Relaxed structures from a DFT study of a free-standing (101) film of 5 cation layers cut from tetragonal (P42/nmc) HfO2; indexed on a 3.6 × 3.6 × 5.2 Å cell, with 1 × (O replaced by 2 Cl) on each face per 45 Å² cell

They can include metastable forms, forms that only their symmetry keeps from distorting, and reference structures, such as a clean host or a free molecule. Many lattices were held, and may come from another functional. Learned potentials proposed many of the starting structures, and made any amorphous part.

A film (4 Cl, 20 Hf and 38 O atoms), relaxed in r2SCAN+rVV10:
62
Lattice="7.1306 0 0 3.5653 6.2695 0 0 0 31" pbc="T T F"
Cl 4.855 1.768 6.993
Cl 0.34 0.092 7.975
O 3.451 0.173 9.05
O 8.92 3.539 9.059
O 5.421 3.7 9.111
Hf 5.255 1.468 9.329
Hf 7.196 4.515 9.603
Hf 1.862 1.421 9.787
Hf 3.593 4.444 9.782
O 7.059 2.067 10.23
O 3.672 2.348 10.284
O 9.145 5.862 10.368
O 5.03 5.828 10.599
O 7.17 4.412 11.594
O 3.451 4.332 11.807
O 1.829 1.708 11.903
O 5.342 1.566 12.142
Hf 7.127 2.5 12.536
Hf 8.939 5.68 12.483
Hf 3.614 2.458 12.637
Hf 5.331 5.628 12.601
O 3.527 0.204 13.143
O 7.168 0.246 13.172
O 5.379 3.761 13.409
O 8.791 3.786 13.454
O 7.091 2.334 14.615
O 3.561 2.348 14.655
O 5.342 5.871 14.934
O 8.902 5.899 14.884
Hf 3.57 0.448 15.528
Hf 7.106 0.48 15.492
Hf 5.344 3.601 15.508
Hf 8.88 3.634 15.473
O 3.542 4.48 16.067
O 7.113 4.452 16.117
O 1.758 1.733 16.346
O 5.36 1.748 16.386
O 3.658 0.295 17.546
O 7.07 0.32 17.592
O 5.282 3.836 17.829
O 8.922 3.877 17.858
Hf 1.706 1.623 18.364
Hf 3.554 4.723 18.4
Hf 5.323 1.581 18.464
Hf 7.076 4.671 18.517
O 7.108 2.515 18.859
O 3.491 2.374 19.098
O 5.434 6.019 19.193
O 8.845 5.939 19.407
O 3.855 4.523 20.401
O 6.871 4.489 20.633
O 1.647 1.733 20.717
O 5.391 2.014 20.771
Hf 3.457 2.66 21.214
Hf 5.292 5.907 21.219
Hf 8.819 5.836 21.398
Hf 7.195 2.613 21.671
O 7.029 0.381 21.889
O 3.529 0.542 21.942
O 8.999 3.908 21.951
Cl 4.98 3.991 23.026
Cl 7.594 2.314 24.007
